Relaxed surfaces of MgIn (P4/mmm)

Miller indices refer to the conventional cell with roughly a = 3.2 Å, c = 4.4 Å. A slab's termination, or an adsorbate's site, needn't be the most stable one. Unless it was free, the lattice is the bulk crystal's, which may come from another functional.

A (101) slab (3 In and 3 Mg atoms), relaxed in RPBE:
6
Lattice="3.3274 0 0 0 5.5375 0 0 0 19.6594" pbc="T T F"
In 1.664 0.882 7.054
Mg 0 3.627 7.134
Mg 0 1.539 9.83
In 1.664 4.308 9.83
Mg 0 4.988 12.525
In 1.664 2.196 12.606
